Relaxed structures from a DFT study of As on Se's site in Zn4SeS3 (P-43m)

They can include metastable forms and reference structures, such as a clean host or a free molecule. Learned potentials proposed many of the starting structures, and made any amorphous part.

A periodic cell (AsS18Se5Zn24, charge +5), relaxed in DD-RSH-CAM:
48
Lattice="-5.4591 -5.4591 5.4591 -5.4591 5.4591 5.4591 -5.4591 0 -10.9182" pbc="T T T"
As -6.555 1.069 -9.802
Zn -9.758 -1.721 -6.571
Zn -6.881 1.413 -6.577
S -8.065 -2.741 -5.494
Se -5.418 -0.043 -5.494
S -8.261 2.79 -5.414
Zn -12.281 -1.131 -4.07
Zn -6.727 -1.404 -4.03
Zn -9.494 1.366 -4.029
Zn -8.992 -3.83 -3.766
S -11.04 -2.926 -2.925
S -2.744 -0.081 -2.797
S -8.132 -0.03 -2.803
S -5.432 2.645 -2.803
S -13.645 0.068 -2.693
S -10.85 2.708 -2.716
Zn -4.088 -1.417 -1.452
Zn -6.853 1.413 -1.452
Zn -12.184 1.341 -1.381
Zn -9.468 4.05 -1.395
Zn -9.115 -1.166 -1.122
Se -5.461 -0.017 -0.087
S -8.182 2.684 -0.06
S -8.084 -2.833 0.002
Se -10.875 -0.083 -0.012
Zn -9.504 -4.103 1.329
Zn -6.797 -1.404 1.325
Zn -9.486 1.399 1.344
Zn -6.9 4.011 1.307
Zn -12.267 -1.442 1.385
Zn -4.347 1.414 1.382
S -5.373 -2.75 2.649
S -8.106 -0.017 2.643
S -2.573 0.145 2.553
S -10.872 2.658 2.712
S -13.54 -0.076 2.773
S -5.522 2.789 2.762
Zn -7.108 -3.844 3.567
Zn -9.76 -1.15 3.66
Zn -6.889 1.377 4.016
Zn -12.177 1.333 4.096
Se -5.398 0.063 5.387
S -8.204 2.71 5.385
Se -10.833 -0.124 5.474
S -7.964 -2.925 5.601
Zn -9.486 1.338 6.758
Zn -7.085 3.605 7.082
Zn -9.322 -1.578 9.291

A periodic cell (AsS18Se5Zn24, charge +4, net moment 1 μB), relaxed in DD-RSH-CAM:
48
Lattice="-5.4591 -5.4591 5.4591 -5.4591 5.4591 5.4591 -5.4591 0 -10.9182" pbc="T T T"
Zn -9.616 -1.491 -6.715
Zn -7.001 1.258 -6.684
S -8.093 -2.723 -5.491
Se -5.421 -0.022 -5.492
S -8.231 2.753 -5.426
Zn -6.743 -1.398 -4.052
Zn -9.553 1.395 -4.047
Zn -8.964 -3.853 -3.782
S -11.08 -3.089 -2.974
S -2.767 -0.093 -2.812
S -8.128 0.019 -2.822
S -10.893 2.789 -2.768
S -13.669 0.055 -2.668
Zn -6.846 1.442 -1.453
Zn -4.092 -1.422 -1.41
Zn -12.204 1.41 -1.417
Zn -9.496 4.048 -1.397
Zn -9.11 -1.115 -1.135
Se -5.476 0.011 -0.084
S -8.182 2.706 -0.054
S -8.104 -2.802 -0.008
Se -10.887 -0.031 -0.033
Zn -9.518 -4.086 1.324
Zn -12.251 -1.443 1.349
Zn -6.794 -1.392 1.336
Zn -6.873 4.012 1.315
Zn -9.489 1.423 1.358
Zn -4.282 1.264 1.527
Zn -1.634 -1.54 1.628
S -10.872 -2.776 2.668
S -5.391 -2.724 2.679
S -8.094 0.026 2.66
S -10.885 2.681 2.722
S -13.517 -0.095 2.78
S -5.522 2.767 2.765
S -2.882 -0.047 2.852
Zn -7.108 -3.853 3.531
Zn -9.736 -1.12 3.694
Zn -3.876 3.858 3.856
Zn -12.183 1.347 4.104
Zn -6.874 1.401 4.095
S -8.164 2.784 5.44
Se -10.82 -0.078 5.505
Se -5.491 0.004 5.489
S -7.99 -3.062 5.626
As -6.311 -4.37 6.267
Zn -9.464 1.406 6.795
Zn -6.897 -1.249 6.895

A periodic cell (AsS18Se5Zn24, charge +3), relaxed in DD-RSH-CAM:
48
Lattice="-5.4591 -5.4591 5.4591 -5.4591 5.4591 5.4591 -5.4591 0 -10.9182" pbc="T T T"
Zn -9.661 -1.521 -6.651
Zn -6.986 1.249 -6.748
S -8.073 -2.733 -5.48
Se -5.401 0.002 -5.485
S -8.218 2.736 -5.434
Zn -6.738 -1.388 -4.062
Zn -9.593 1.413 -4.056
Zn -8.983 -3.9 -3.82
S -11.106 -3.221 -3.098
S -8.143 0.03 -2.832
S -2.694 -0.049 -2.765
S -10.944 2.847 -2.821
S -13.664 0.025 -2.667
Zn -12.206 1.438 -1.469
Zn -6.843 1.441 -1.459
Zn -4.044 -1.409 -1.389
Zn -9.52 4.037 -1.416
Zn -9.128 -1.138 -1.17
Se -10.885 -0.022 -0.064
Se -5.476 0.019 -0.082
S -8.185 2.711 -0.054
S -8.104 -2.813 -0.038
Zn -12.242 -1.444 1.335
Zn -6.821 -1.381 1.31
Zn -6.873 4.017 1.33
Zn -9.468 -4.091 1.362
Zn -9.49 1.408 1.365
Zn -1.606 -1.264 1.559
Zn -4.264 1.25 1.569
S -5.354 -2.65 2.599
S -10.864 -2.771 2.659
S -8.109 0.014 2.675
S -10.86 2.704 2.728
S -13.5 -0.106 2.782
S -5.539 2.759 2.789
S -2.983 -0.062 2.975
Zn -6.808 -3.959 3.625
Zn -9.643 -1.231 3.778
Zn -3.897 3.862 3.883
Zn -12.148 1.331 4.092
Zn -6.88 1.391 4.126
Se -10.784 -0.089 5.51
S -8.124 2.812 5.475
S -8.085 -3.125 5.632
Se -5.56 -0.038 5.555
As -6.286 -4.502 6.048
Zn -9.416 1.426 6.799
Zn -6.982 -1.381 6.873

A periodic cell (AsS18Se5Zn24, charge +2, net moment 1 μB), relaxed in DD-RSH-CAM:
48
Lattice="-5.4591 -5.4591 5.4591 -5.4591 5.4591 5.4591 -5.4591 0 -10.9182" pbc="T T T"
Zn -6.971 1.279 -6.873
Zn -9.635 -1.469 -6.74
S -7.988 -2.627 -5.557
Se -5.4 0.064 -5.526
S -8.16 2.737 -5.464
Se -10.976 -0.027 -5.374
As -11.151 -4.873 -4.824
Zn -8.913 -4.186 -4.255
Zn -6.721 -1.331 -4.072
Zn -9.539 1.418 -4.088
S -11.11 -3.265 -3.219
S -8.131 0.049 -2.809
S -10.881 2.858 -2.844
S -13.618 0.027 -2.69
S -2.755 -0.034 -2.701
Zn -14.796 -1.547 -1.552
Zn -12.175 1.464 -1.508
Zn -6.762 -4.037 -1.39
Zn -4.092 -1.402 -1.361
Zn -6.829 1.439 -1.405
Zn -9.481 4.081 -1.419
Zn -9.141 -1.155 -1.18
Se -10.89 -0.009 -0.075
S -8.118 -2.767 0.028
Se -5.517 -0.022 0.017
S -8.187 2.735 -0.019
Zn -9.496 -4.067 1.402
Zn -12.207 -1.452 1.37
Zn -9.493 1.399 1.385
Zn -4.22 1.406 1.447
Zn -6.887 4.077 1.387
Zn -6.827 -1.427 1.48
Zn -1.631 -1.362 1.516
S -10.87 -2.749 2.718
S -8.176 0.012 2.738
S -10.879 2.734 2.709
S -5.493 -2.82 2.832
S -13.468 -0.066 2.764
S -2.975 -0.023 2.82
S -5.541 2.793 2.829
Zn -7.109 -3.955 4.023
Zn -9.577 -1.325 4.02
Zn -6.897 1.382 4.135
S -8.38 -2.712 5.479
Se -10.912 0.009 5.505
S -8.22 2.747 5.504
Zn -6.984 -1.432 6.803
Zn -9.536 1.395 6.892

A periodic cell (AsS18Se5Zn24, charge +1, net moment 2 μB), relaxed in DD-RSH-CAM:
48
Lattice="-5.4591 -5.4591 5.4591 -5.4591 5.4591 5.4591 -5.4591 0 -10.9182" pbc="T T T"
Zn -6.837 1.377 -6.851
S -8.168 -2.729 -5.5
Se -10.914 0.024 -5.46
Se -5.444 -0.019 -5.464
S -8.148 2.73 -5.471
Zn -12.281 -1.4 -4.093
Zn -6.852 -1.389 -4.057
Zn -9.507 1.419 -4.075
Zn -9.358 -3.966 -3.976
S -10.914 -2.763 -2.763
S -13.578 0.025 -2.78
S -10.921 2.797 -2.793
S -8.201 -0.001 -2.745
S -2.75 -0.024 -2.726
S -5.447 2.72 -2.715
Zn -14.826 -1.378 -1.452
Zn -6.853 -4.055 -1.399
Zn -9.507 -1.407 -1.406
Zn -4.104 -1.407 -1.395
Zn -12.267 1.419 -1.438
Zn -6.865 1.387 -1.399
Zn -9.512 4.048 -1.395
S -8.188 -2.741 0
Se -10.91 0.001 -0.027
Se -5.471 -0.004 0.02
S -8.182 2.729 0
Zn -9.531 -4.057 1.391
Zn -12.271 -1.413 1.387
Zn -6.869 -1.411 1.41
Zn -9.511 1.39 1.391
Zn -4.111 1.414 1.428
Zn -6.855 4.056 1.395
Zn -1.556 -1.376 1.456
S -13.628 -0.031 2.717
S -8.177 0.007 2.739
S -10.926 2.718 2.714
S -5.469 -2.779 2.767
S -2.792 0.027 2.777
S -5.452 2.785 2.778
Zn -7.029 -3.977 4.001
Zn -9.529 -1.376 4.053
Zn -4.1 -1.401 4.082
Zn -6.86 1.416 4.067
As -5.45 5.375 5.437
S -8.225 -2.719 5.494
Se -10.933 -0.001 5.457
S -8.22 2.736 5.461
Zn -9.531 1.378 6.852

A periodic cell (AsS18Se5Zn24, net moment 1 μB), relaxed in DD-RSH-CAM:
48
Lattice="-5.4591 -5.4591 5.4591 -5.4591 5.4591 5.4591 -5.4591 0 -10.9182" pbc="T T T"
Zn -6.867 1.425 -6.854
Se -5.487 -0.009 -5.475
S -8.2 2.767 -5.473
S -8.207 -2.766 -5.448
Zn -12.282 -1.426 -4.089
Zn -6.875 -1.408 -4.066
Zn -9.519 1.424 -4.075
Zn -9.466 -4.148 -3.984
S -13.569 0.033 -2.795
S -2.798 -0.037 -2.803
S -10.924 2.782 -2.768
S -10.898 -2.746 -2.734
S -5.464 -2.731 -2.737
S -8.194 0.01 -2.745
Zn -6.827 -4.047 -1.366
Zn -9.515 -1.391 -1.408
Zn -4.078 -1.401 -1.401
Zn -12.296 1.429 -1.413
Zn -6.856 1.392 -1.404
Zn -9.519 4.055 -1.39
S -8.187 -2.718 0.002
As -16.346 0.009 -0.013
Se -10.913 0.01 -0.013
Se -5.467 -0.004 0.009
S -8.186 2.718 -0.004
Zn -9.554 -4.049 1.361
Zn -12.302 -1.398 1.391
Zn -6.855 -1.405 1.42
Zn -9.517 1.395 1.4
Zn -4.082 1.418 1.399
Zn -6.851 4.053 1.383
Zn -1.475 -1.293 1.451
S -10.914 -2.729 2.731
S -8.181 0.009 2.738
S -5.453 2.757 2.739
S -5.477 -2.775 2.756
S -13.579 -0.032 2.796
S -2.803 0.036 2.792
Zn -6.944 -4.157 4.007
Zn -9.507 -1.402 4.06
Zn -4.09 -1.429 4.088
Zn -6.849 1.42 4.065
S -8.179 -2.755 5.446
Se -10.89 0 5.471
Se -5.456 0.013 5.457
S -8.171 2.77 5.461
Zn -9.5 1.42 6.854
Zn -9.461 -1.307 9.45

A periodic cell (AsS18Se5Zn24, charge -1), relaxed in DD-RSH-CAM:
48
Lattice="-5.4591 -5.4591 5.4591 -5.4591 5.4591 5.4591 -5.4591 0 -10.9182" pbc="T T T"
Zn -6.856 1.395 -6.887
Se -5.451 0.005 -5.474
S -8.167 2.708 -5.468
S -8.171 -2.709 -5.446
Zn -9.564 -4.095 -4.105
Zn -6.848 -1.384 -4.067
Zn -9.526 1.416 -4.07
S -2.745 0.012 -2.751
S -10.904 -2.707 -2.716
S -5.455 -2.722 -2.727
S -13.634 -0.015 -2.742
S -8.186 0.011 -2.733
S -10.924 2.707 -2.71
Zn -6.854 -4.056 -1.392
Zn -9.525 -1.379 -1.398
Zn -4.035 -1.398 -1.4
Zn -12.339 1.395 -1.396
Zn -6.853 1.404 -1.402
Zn -9.519 4.058 -1.421
S -8.187 -2.713 -0.003
Se -10.925 0.006 0.011
Se -5.45 0.005 -0.016
S -8.188 2.73 -0.003
Zn -9.521 -4.054 1.387
Zn -12.341 -1.396 1.396
Zn -6.85 -1.38 1.393
Zn -9.522 1.404 1.398
Zn -4.037 1.397 1.391
Zn -6.858 4.058 1.417
S -10.921 -2.722 2.722
S -5.472 -2.707 2.712
S -13.632 0.012 2.746
S -8.19 0.01 2.728
S -2.743 -0.014 2.737
S -5.451 2.708 2.706
Zn -6.814 -4.096 4.101
Zn -9.529 -1.384 4.062
Zn -4.061 -1.408 4.062
Zn -6.851 1.416 4.065
Zn -4.102 4.095 4.101
S -8.205 -2.708 5.441
Se -10.925 0.004 5.47
Se -5.46 -0.001 5.457
S -8.209 2.707 5.465
As -5.458 5.457 5.457
Zn -6.815 4.096 6.814
Zn -6.856 -1.408 6.853
Zn -9.522 1.395 6.884

A periodic cell (AsS18Se5Zn24, net moment 1 μB), relaxed in DD-RSH-CAM:
48
Lattice="-5.4591 -5.4591 5.4591 -5.4591 5.4591 5.4591 -5.4591 0 -10.9182" pbc="T T T"
Zn -6.855 1.42 -6.861
Zn -9.537 -1.426 -6.828
S -8.185 -2.747 -5.453
Se -5.474 -0.007 -5.478
S -8.184 2.757 -5.477
Zn -12.28 -1.42 -4.075
Zn -6.867 -1.397 -4.066
Zn -9.512 1.426 -4.084
Zn -9.483 -4.109 -4.003
S -13.578 0.023 -2.779
S -2.787 -0.034 -2.784
S -10.92 2.8 -2.795
S -10.893 -2.725 -2.718
S -5.469 -2.733 -2.739
S -8.191 0.016 -2.744
Zn -6.837 -4.05 -1.374
Zn -9.509 -1.381 -1.4
Zn -4.086 -1.405 -1.406
Zn -12.294 1.441 -1.428
Zn -6.855 1.393 -1.401
Zn -9.511 4.065 -1.403
S -8.184 -2.719 0.006
As -16.3 0.007 -0.007
Se -10.914 0.025 -0.017
Se -5.47 -0.016 0.013
S -8.189 2.721 -0.009
Zn -9.546 -4.051 1.367
Zn -12.303 -1.39 1.386
Zn -6.853 -1.42 1.432
Zn -1.499 -1.313 1.409
Zn -9.514 1.399 1.401
Zn -4.085 1.409 1.399
Zn -6.855 4.051 1.386
S -10.914 -2.729 2.728
S -8.181 0.003 2.738
S -5.461 2.74 2.723
S -5.475 -2.792 2.784
S -13.591 -0.015 2.774
S -2.788 0.027 2.775
Zn -6.967 -4.146 4.046
Zn -9.517 -1.397 4.06
Zn -6.849 1.413 4.06
S -8.192 -2.74 5.461
Se -10.899 0.002 5.473
Se -5.455 0.01 5.455
S -8.194 2.749 5.452
Zn -9.506 1.404 6.867
Zn -9.479 -1.339 9.458

A periodic cell (AsS18Se5Zn24, charge +1), relaxed in DD-RSH-CAM:
48
Lattice="-5.4591 -5.4591 5.4591 -5.4591 5.4591 5.4591 -5.4591 0 -10.9182" pbc="T T T"
Zn -6.942 -1.35 -9.408
Zn -6.933 1.267 -6.948
S -8.031 -2.667 -5.532
Se -5.412 0.054 -5.522
S -8.148 2.704 -5.488
Se -10.974 -0.033 -5.39
As -11.175 -4.991 -4.979
Zn -9.013 -4.243 -4.236
Zn -6.739 -1.36 -4.09
Zn -9.54 1.404 -4.091
S -11.137 -3.318 -3.319
S -8.121 0.043 -2.81
S -10.866 2.762 -2.767
S -13.615 0.005 -2.72
S -2.739 0.006 -2.694
Zn -14.815 -1.495 -1.499
Zn -12.218 1.42 -1.474
Zn -6.771 -4.026 -1.393
Zn -4.046 -1.383 -1.351
Zn -6.822 1.445 -1.405
Zn -9.486 4.062 -1.411
Zn -9.16 -1.14 -1.186
S -8.139 -2.755 0.016
Se -10.899 -0.014 -0.037
Se -5.502 0 0.009
S -8.168 2.742 -0.002
Zn -9.495 -4.073 1.411
Zn -12.24 -1.469 1.368
Zn -9.498 1.423 1.394
Zn -4.173 1.421 1.447
Zn -6.883 4.099 1.415
Zn -6.834 -1.402 1.458
S -10.88 -2.742 2.711
S -8.18 0.035 2.727
S -10.872 2.756 2.725
S -5.506 -2.776 2.764
S -13.467 -0.079 2.782
S -2.949 -0.057 2.797
S -5.521 2.806 2.835
Zn -9.588 -1.307 4.009
Zn -6.973 -3.994 4.122
Zn -4.172 -1.481 4.142
Zn -6.89 1.396 4.135
S -8.412 -2.69 5.43
Se -10.922 0.025 5.501
S -8.185 2.754 5.519
Zn -6.975 -1.485 6.77
Zn -9.531 1.419 6.887

A periodic cell (AsS18Se5Zn24, charge +2, net moment 3 μB), relaxed in DD-RSH-CAM:
48
Lattice="-5.4591 -5.4591 5.4591 -5.4591 5.4591 5.4591 -5.4591 0 -10.9182" pbc="T T T"
Zn -6.848 1.375 -6.836
S -8.196 -2.736 -5.496
Se -5.47 -0.014 -5.464
S -8.19 2.729 -5.445
Zn -6.853 -1.398 -4.053
Zn -9.522 1.366 -4.067
Zn -9.337 -3.88 -3.881
S -10.945 -2.738 -2.732
S -8.205 -0.018 -2.746
S -2.74 -0.03 -2.734
S -10.906 2.729 -2.743
S -5.473 2.705 -2.733
Zn -6.848 -4.067 -1.398
Zn -9.503 -1.4 -1.384
Zn -4.12 -1.404 -1.418
Zn -12.292 1.375 -1.391
Zn -6.881 1.383 -1.409
Zn -9.523 4.06 -1.376
S -8.203 -2.771 -0.01
Se -10.912 -0.009 -0.008
Se -5.48 -0.018 -0.007
S -8.203 2.716 -0.013
Zn -9.55 -4.068 1.385
Zn -12.282 -1.398 1.399
Zn -6.896 -1.405 1.365
Zn -9.512 1.384 1.397
Zn -4.109 1.379 1.37
Zn -6.88 4.054 1.357
Zn -1.604 -1.59 1.583
S -5.451 -2.732 2.719
S -13.657 -0.025 2.72
S -8.192 -0.027 2.731
S -2.753 0.019 2.726
S -10.933 2.704 2.709
S -5.488 2.736 2.726
Zn -7.066 -3.874 3.86
Zn -9.549 -1.404 4.034
Zn -6.88 1.372 4.045
Zn -4.094 -1.385 4.073
As -5.471 -5.451 5.448
Se -10.929 -0.023 5.449
Se -5.474 0.01 5.446
S -8.206 2.736 5.431
S -8.201 -2.73 5.479
Zn -6.841 -1.386 6.832
Zn -9.555 1.381 6.815
S -8.192 0.023 8.165
Zn -9.329 -1.59 9.319
